Relaxed surfaces of LiCa3OsO6 (R-3c)

Miller indices refer to the conventional cell with roughly a = 9.2 Å, c = 10.8 Å. A slab's termination, or an adsorbate's site, needn't be the most stable one. Unless it was free, the lattice is the bulk crystal's, which may come from another functional.

A (11-20) slab (18 Ca, 6 Li, 36 O and 6 Os atoms), relaxed in r2SCAN:
66
Lattice="6.4329 0 0 -0.4468 8.927 0 0 0 27.5517" pbc="T T F"
O 0.255 5.547 7.617
O 2.291 7.844 7.616
Ca 0.777 0.632 7.758
Ca 2.216 3.832 7.758
Ca 4.49 6.695 8.045
O 2.821 1.722 8.255
O 0.172 2.742 8.255
O 5.191 0.007 8.505
O 4.235 4.457 8.505
Li 4.713 2.232 9.039
Li 1.273 6.695 8.981
Os 3.292 0 9.095
Os 6.134 4.464 9.095
O 1.565 4.548 9.804
O 0.981 8.842 9.804
O 5.756 6.129 10.079
O 3.223 7.261 10.078
Ca 1.497 2.232 10.55
O 3.787 1.022 10.711
O 5.639 3.441 10.711
Ca 3.619 5.091 10.82
Ca 5.361 8.3 10.82
Ca 0.391 5.125 12.101
Ca 2.156 8.265 12.101
O 0.422 1.116 12.22
O 2.571 3.348 12.22
Ca 4.713 2.232 12.422
O 2.578 6.088 12.756
O -0.032 7.302 12.756
O 4.86 4.613 13.209
O 4.119 8.777 13.21
Os 0 0 13.776
Li 1.497 2.232 13.771
Os 2.993 4.463 13.776
Li 4.49 6.695 13.781
O 1.867 0.15 14.342
O 1.126 4.314 14.342
O 6.018 1.625 14.796
O 3.408 2.839 14.796
Ca 1.273 6.695 15.13
O 3.415 5.579 15.331
O 5.564 7.811 15.332
Ca 3.83 0.662 15.451
Ca 5.596 3.802 15.451
Ca 0.625 0.627 16.732
Ca 2.368 3.836 16.732
O 0.347 5.486 16.841
O 2.199 7.905 16.841
Ca 4.489 6.695 17.002
O 2.763 1.666 17.473
O 0.23 2.798 17.473
O 5.005 0.085 17.747
O 4.421 4.379 17.747
Os 3.141 0 18.457
Os -0.148 4.463 18.457
Li 1.273 6.695 18.512
Li 4.713 2.231 18.571
O 1.751 4.47 19.047
O 0.795 8.92 19.046
O 5.815 6.185 19.297
O 3.165 7.205 19.296
Ca 1.496 2.232 19.507
Ca 3.77 5.095 19.794
Ca 5.209 8.295 19.794
O 3.695 1.083 19.936
O 5.731 3.38 19.935

A (01-12) slab (18 Ca, 6 Li, 36 O and 6 Os atoms), relaxed in r2SCAN:
66
Lattice="6.4329 0 0 0 9.2541 0 0 0 28.4105" pbc="T T F"
Li 4.918 0.166 7.656
Ca 4.387 5.898 7.795
O 3.459 3.648 8.128
O 0.014 1.137 8.196
O 5.414 7.738 8.543
O 2.437 6.219 8.715
Ca 2.083 1.684 9.166
Ca 5.322 2.913 9.323
O 4.133 0.645 9.48
O 0.952 3.94 9.635
Os 2.78 4.591 9.717
Os 6.021 9.238 9.734
O 4.687 5.217 9.91
O 1.394 8.692 10.03
Ca 0.264 6.294 10.329
Ca 3.381 7.661 10.36
O 3.247 3.018 10.831
O 6.412 1.517 10.915
O 5.511 8.213 11.322
O 2.36 5.575 11.375
Li 1.046 0.035 11.992
Ca 4.27 1.322 12.018
Ca 1.08 3.294 12.016
Li 4.269 4.691 11.959
O 6.194 5.595 12.55
O 2.974 8.278 12.566
O 2.131 1.589 13.141
O 5.331 3.035 13.15
Ca 1.906 6.267 13.533
Ca 5.126 7.597 13.524
O 3.899 5.222 14.046
O 0.676 8.68 14.035
Os 2.546 0 14.205
Os 5.763 4.627 14.205
O 4.416 0.575 14.375
O 1.193 4.032 14.364
Ca 6.399 1.657 14.887
Ca 3.186 2.987 14.877
O 6.195 6.219 15.261
O 2.962 7.665 15.27
O 2.119 0.976 15.844
O 5.332 3.659 15.861
Ca 4.013 5.96 16.394
Ca 0.823 7.932 16.392
Li 4.047 9.219 16.418
Li 0.824 4.564 16.451
O 2.732 3.679 17.036
O 6.014 1.042 17.088
O 5.114 7.737 17.495
O 1.846 6.236 17.579
Ca 1.712 1.593 18.051
Ca 4.828 2.96 18.081
O 3.699 0.562 18.381
O 0.405 4.037 18.5
Os 5.505 0.017 18.676
Os 2.313 4.663 18.694
O 4.141 5.314 18.775
O 0.96 8.609 18.93
Ca 6.203 6.341 19.087
Ca 3.01 7.57 19.244
O 2.656 3.035 19.695
O 6.112 1.516 19.868
O 5.079 8.117 20.215
O 1.633 5.606 20.282
Ca 0.706 3.356 20.616
Li 0.175 9.088 20.755

A (10-11) slab (12 Ca, 4 Li, 24 O and 4 Os atoms), relaxed in r2SCAN with the first 16 atoms held:
44
Lattice="6.4329 0 0 -0.2234 6.429 0 0 0 27.1966" pbc="T T F"
Os 2.77 2.868 11.392
O 0.904 2.357 11.71
O 2.368 4.721 11.89
Ca 5.349 1.236 12.061
O 6.164 5.535 12.734
Ca 2.132 0.265 12.998
Li 4.266 4.417 12.998
O 3.215 2.481 13.262
Ca 1.05 3.446 13.935
O 3.897 6.303 14.106
O -0.002 1.42 14.286
Os 5.763 5.966 14.604
O 5.318 4.084 14.923
O 1.196 5.63 15.103
Ca 4.266 2.058 15.274
O 2.101 3.023 15.947
O 4.32 0.347 7.753
Ca 1.018 3.727 7.773
O 0.209 1.721 8.076
Os 5.829 6.328 8.285
O 5.368 4.388 8.376
O 1.251 5.764 8.783
Ca 4.503 2.357 8.913
O 2.381 3.229 9.44
Li 1.508 1.28 9.596
Ca 3.314 5.468 9.725
O 5.748 0.06 10.123
O 3.177 1.03 10.837
Ca 0.174 4.512 10.813
O 4.642 3.361 11.055
Li 1.131 1.127 16.162
Ca 3.202 5.193 16.197
O 5.342 6.419 16.409
O 2.926 0.773 17.168
Ca 0.001 4.224 17.246
O 4.436 3.141 17.471
Os 2.568 2.585 17.876
O 0.726 2.004 18.132
O 2.29 4.473 18.345
Ca 5.105 1.004 18.404
Li 4.344 4.31 19.114
O 5.816 5.508 19.055
Ca 1.444 6.425 19.162
O 3.143 1.876 19.534

A (10-14) slab (30 Ca, 10 Li, 60 O and 10 Os atoms), relaxed in r2SCAN with the first 44 atoms held:
110
Lattice="9.2541 0 0 0 11.2703 0 0 0 27.8665" pbc="T T F"
Os 4.627 0.255 11.703
Li 0 3.073 11.703
Ca 5.976 3.073 11.703
Os 4.627 5.89 11.703
Li 0 8.708 11.703
Ca 3.278 8.708 11.703
O 3.639 4.342 12.389
O 5.615 9.977 12.389
Ca 7.615 0.129 12.605
Ca 1.639 5.764 12.605
O 0.589 1.178 12.696
O 6.203 5.308 12.713
O 8.666 6.813 12.696
O 3.051 10.943 12.713
O 7.678 2.8 13.24
O 1.576 8.435 13.24
O 5.216 1.295 13.257
Ca 2.988 2.345 13.348
O 4.039 6.93 13.257
Ca 6.266 7.98 13.348
O 0.988 3.767 13.564
O 8.266 9.402 13.564
Os 0 2.218 14.251
Li 4.627 5.036 14.251
Ca 7.905 5.036 14.251
Os 0 7.854 14.251
Ca 1.349 10.671 14.251
Li 4.627 10.671 14.251
O 8.266 0.67 14.937
O 0.988 6.305 14.937
Ca 6.266 2.092 15.153
O 4.039 3.142 15.244
Ca 2.988 7.727 15.153
O 5.216 8.777 15.244
O 1.576 1.637 15.261
O 7.678 7.272 15.261
O 8.666 3.259 15.805
O 6.203 4.764 15.788
O 0.589 8.894 15.805
O 3.051 10.399 15.788
Ca 1.639 4.308 15.896
Ca 7.615 9.943 15.896
O 5.615 0.095 16.112
O 3.639 5.73 16.112
Ca 1.812 2.15 7.742
O 8.49 2.751 7.707
Ca 7.443 7.786 7.742
O 0.763 8.385 7.707
O 1.502 4.491 8.243
O 7.752 10.126 8.243
O 4.041 2.63 8.285
O 5.213 8.265 8.286
Ca 6.129 3.791 8.362
Ca 3.125 9.427 8.362
O 7.962 5.485 8.478
O 1.292 11.119 8.478
Os 9.1 3.955 9.086
Os 0.155 9.59 9.086
Ca 8.088 1.042 9.222
Ca 1.166 6.677 9.222
Li 4.489 1.24 9.377
Li 4.765 6.875 9.377
O 0.906 2.415 9.853
O 8.348 8.051 9.853
Ca 2.999 3.841 10.005
Ca 6.255 9.476 10.004
O 7.559 3.292 10.147
O 5.207 4.906 10.091
O 1.695 8.927 10.147
O 4.047 10.541 10.09
O 6.191 0.824 10.637
O 3.063 6.46 10.637
O 0.445 4.997 10.702
O 8.81 10.633 10.702
Ca 1.669 0.399 10.809
Ca 7.586 6.034 10.809
O 3.635 1.822 11.08
O 5.619 7.457 11.08
Os 4.624 4.201 16.794
Os 4.63 9.836 16.794
Li 9.233 1.238 16.87
Ca 3.268 1.35 16.891
Li 0.021 6.874 16.87
Ca 5.986 6.985 16.891
O 5.613 2.671 17.598
O 3.641 8.306 17.598
Ca 7.644 4.093 17.674
O 0.605 5.126 17.737
Ca 1.61 9.728 17.674
O 8.649 10.76 17.737
O 3.058 3.566 17.875
O 6.196 9.201 17.875
Ca 6.491 0.621 18.337
O 1.491 0.993 18.292
Ca 2.762 6.257 18.337
O 7.763 6.627 18.292
O 5.085 5.268 18.353
O 4.169 10.903 18.353
O 8.384 2.004 18.558
O 0.869 7.64 18.559
Ca 1.169 3.285 19.086
Li 4.67 3.598 19.135
Ca 8.086 8.92 19.086
Li 4.584 9.233 19.135
Os 0.12 0.469 19.552
Os 9.133 6.103 19.552
O 1.487 5.426 20.142
O 7.767 11.061 20.142
O 1.143 0.471 20.922
O 8.11 6.097 20.921
